Relaxed structures: AlP/In0.3125Al0.6875As on GaAs(001)

Each layer is strained to the substrate's lattice, and an alloy is one quasirandom cell.

A superlattice of the two layers (Al39As24In9P24), relaxed in r2SCAN:
96
Lattice="7.9917 0 0 0 7.9917 0 0 0 33.6041" pbc="T T T"
Al 0.019 4.012 0.689
Al 3.979 4.012 0.701
Al 0.018 7.974 0.652
Al 3.979 7.975 0.686
P 1.996 4.013 2.026
P 5.998 3.998 1.984
P 1.99 7.974 2.007
P 6.003 7.988 1.966
Al 1.995 1.994 3.305
Al 5.997 1.994 3.291
Al 1.995 5.997 3.335
Al 5.997 5.997 3.298
P 4 1.995 4.608
P 7.988 1.996 4.613
P 4.005 5.996 4.622
P 7.983 5.995 4.626
Al 3.999 0.002 5.927
Al 7.989 0.002 5.927
Al 3.999 3.993 5.926
Al 7.989 3.993 5.927
P 1.997 0 7.233
P 5.995 0.001 7.238
P 1.997 3.995 7.237
P 5.995 3.994 7.241
Al 1.995 1.995 8.547
Al 5.997 1.995 8.547
Al 1.995 5.996 8.547
Al 5.997 5.996 8.547
P 3.998 1.994 9.847
P 7.99 1.988 9.864
P 3.997 5.997 9.851
P 7.99 6.002 9.867
Al 3.999 3.993 11.149
Al 3.999 0.003 11.162
Al 7.988 0.002 11.198
Al 7.988 3.993 11.16
P 2.002 3.989 12.448
P 2.018 0.006 12.489
P 5.972 0.002 12.507
P 5.989 3.993 12.468
Al 2.017 2.016 13.79
Al 5.972 2.016 13.806
Al 2.016 5.975 13.76
Al 5.973 5.975 13.796
P 0.007 2.001 15.047
P 0.019 5.989 15.018
P 3.986 2.098 15.144
P 3.973 5.893 15.113
In 0.029 4.007 16.574
Al 3.967 4.011 16.564
In 0.034 7.98 16.562
In 3.966 7.981 16.568
As 5.894 4.091 18.039
As 5.999 7.904 18.135
As 2.098 3.993 18.157
As 1.997 0.007 18.252
Al 2.011 2.02 19.618
In 5.981 2.026 19.601
Al 2.011 5.976 19.603
Al 5.982 5.973 19.565
As 4.019 5.991 21.014
As 7.97 5.978 20.996
As 0.091 2.008 21.122
As 3.903 2.001 21.141
Al 4.004 4.03 22.474
Al 7.982 4.027 22.475
Al 4.003 7.957 22.472
Al 7.982 7.956 22.472
As 1.999 4.109 23.835
As 5.979 -0.001 23.927
As 5.99 3.996 23.91
As 2.008 7.881 23.853
In 2.02 2.01 25.348
Al 5.974 5.981 25.35
Al 5.971 2.01 25.355
Al 2.016 5.982 25.351
As 0.01 5.993 26.699
As 7.893 1.995 26.816
As 3.984 5.896 26.791
As 4.094 2.095 26.908
In 0.008 4.033 28.387
Al 3.992 4.033 28.377
In 0.012 7.951 28.386
In 3.99 7.956 28.378
As 2.101 4 29.941
As 5.892 4.122 29.881
As 2.003 0.002 30.043
As 5.995 7.875 29.984
Al 2.017 2.023 31.401
In 5.979 2.028 31.403
Al 2.016 5.974 31.405
Al 5.978 5.97 31.443
As 0.011 5.97 32.825
As 0.1 2.017 32.901
As 3.897 2.004 32.937
As 3.987 5.987 32.862
